Relaxed structures from a DFT study of the coincidence interface of Rh(111) with two sheets of graphene

They can include metastable forms and reference structures, such as a clean host or a free molecule. Learned potentials proposed many of the starting structures, and made any amorphous part.

A slab (C64Rh91, net moment 9.6 μB), relaxed in r2SCAN+rVV10 with the first 45 atoms held:
155
Lattice="9.3746 2.3196 0 -6.6962 6.9589 0 0 0 33.0572" pbc="T T F"
C -3.356 3.497 12.642
C 5.347 3.485 12.642
C 4 3.873 12.642
C 6.356 4.457 12.642
C 3.663 5.233 12.642
C 4.673 6.205 12.642
C 5.68 2.144 12.896
C 3.005 2.914 12.899
C 7.684 4.075 12.899
C -2.361 4.456 12.896
C 2.336 5.615 12.896
C 4.34 7.546 12.899
C 4.676 1.186 13.081
C 3.344 1.572 13.1
C 7.012 1.767 13.091
C -0.698 2.72 13.1
C 8.012 2.727 13.08
C 1.674 3.304 13.08
C -1.03 4.066 13.081
C 1.343 4.65 13.091
C -2.7 5.798 13.091
C -4.032 6.185 13.08
C 2.008 6.963 13.081
C 3.008 7.923 13.1
C -0.012 5.023 13.341
C -1.7 6.785 13.341
C 0.67 7.366 13.341
C 2.346 0.584 13.357
C 0.992 0.979 13.406
C 0.657 2.349 13.357
C 9.347 2.323 13.357
C -0.347 6.391 13.377
Rh 0.968 2.531 15.615
Rh 9.034 2.502 15.615
Rh -0.329 4.842 15.609
Rh -4.348 7.182 15.615
Rh -1.699 7.15 15.609
Rh 0.985 7.182 15.609
Rh -1.703 2.513 15.686
Rh 3.668 2.546 15.686
Rh 6.334 2.536 15.684
Rh -3.027 4.827 15.684
Rh 5.01 4.845 15.711
Rh 2.348 4.853 15.684
Rh 3.69 7.157 15.686
Rh 1.064 2.861 6.66
Rh 1.033 7.336 6.692
Rh -0.25 0.508 6.769
Rh -0.207 5.079 6.814
Rh 3.713 2.715 7.088
Rh 5.117 5.072 7.124
Rh -1.584 7.45 7.144
Rh 3.651 7.436 7.13
Rh 6.484 2.743 7.192
Rh -2.959 5.124 7.2
Rh -1.536 2.82 7.254
Rh 2.392 5.083 7.348
Rh -4.317 7.392 7.252
C 4.051 2.312 9.11
C 5.119 3.252 9.111
C -3.938 4.63 9.095
C 4.739 4.623 9.097
C 5.792 5.578 9.09
C -2.208 7.88 9.136
C -2.891 5.574 9.245
C -3.287 6.949 9.165
C 4.032 7.342 9.198
C 6.483 2.849 9.309
C -2.19 2.887 9.302
C 3.356 4.998 9.361
C -4.637 7.351 9.417
C 7.488 3.838 9.542
C 3.043 6.36 9.526
C -5.64 6.368 9.578
C 2.757 2.686 9.666
C -0.925 7.516 9.689
C 1.76 1.73 9.815
C -1.258 3.859 9.799
C 2.412 4.027 9.791
C -1.599 5.199 9.763
C 0.076 8.474 9.759
C -0.592 1.142 9.888
C 1.75 6.744 9.938
C 1.409 8.098 9.938
C 2.431 9.058 9.871
C 0.425 2.106 9.997
C -0.614 6.175 9.979
C 0.072 3.46 10.06
C 1.083 4.423 10.072
C 0.736 5.785 10.082
Rh 2.325 1.746 17.831
Rh 5.012 1.74 17.82
Rh -0.338 1.75 17.831
Rh -1.677 4.08 17.821
Rh 0.987 4.06 17.811
Rh 3.661 4.063 17.83
Rh 6.361 4.068 17.83
Rh -5.707 6.4 17.831
Rh -3.033 6.402 17.811
Rh -0.347 6.391 17.809
Rh 2.319 6.396 17.821
Rh 5.007 6.404 17.829
Rh 1.005 8.713 17.811
Rh 0.992 0.979 19.996
Rh 3.677 0.978 19.992
Rh -3.028 3.3 19.993
Rh -0.349 3.305 19.992
Rh 2.333 3.299 19.996
Rh 5.012 3.3 19.994
Rh 7.687 3.3 19.995
Rh -4.365 5.617 19.995
Rh -1.686 5.619 19.986
Rh 0.991 5.618 19.987
Rh 3.671 5.616 19.993
Rh -0.347 7.937 19.986
Rh 2.327 7.934 19.992
Rh -1.683 2.523 22.2
Rh 0.991 2.523 22.202
Rh 3.667 2.524 22.2
Rh 6.353 2.522 22.195
Rh 9.03 2.526 22.202
Rh -3.024 4.85 22.195
Rh -0.348 4.844 22.194
Rh 2.326 4.844 22.195
Rh 5.01 4.845 22.193
Rh -4.367 7.167 22.202
Rh -1.687 7.166 22.194
Rh 0.994 7.165 22.194
Rh 3.671 7.168 22.2
Rh -0.348 1.752 24.376
Rh 2.332 1.753 24.375
Rh 5.01 1.753 24.369
Rh -1.687 4.072 24.369
Rh 0.991 4.074 24.37
Rh 3.671 4.073 24.368
Rh 6.348 4.072 24.368
Rh -5.704 6.391 24.375
Rh -3.023 6.391 24.369
Rh -0.347 6.392 24.368
Rh 2.331 6.391 24.369
Rh 5.011 6.391 24.368
Rh 0.99 8.709 24.37
Rh 0.992 0.979 26.522
Rh 3.671 0.978 26.52
Rh -3.026 3.3 26.517
Rh -0.346 3.3 26.52
Rh 2.331 3.299 26.52
Rh 5.011 3.298 26.518
Rh 7.688 3.298 26.52
Rh -4.364 5.618 26.52
Rh -1.687 5.619 26.52
Rh 0.992 5.618 26.52
Rh 3.669 5.618 26.517
Rh -0.347 7.938 26.52
Rh 2.33 7.938 26.52
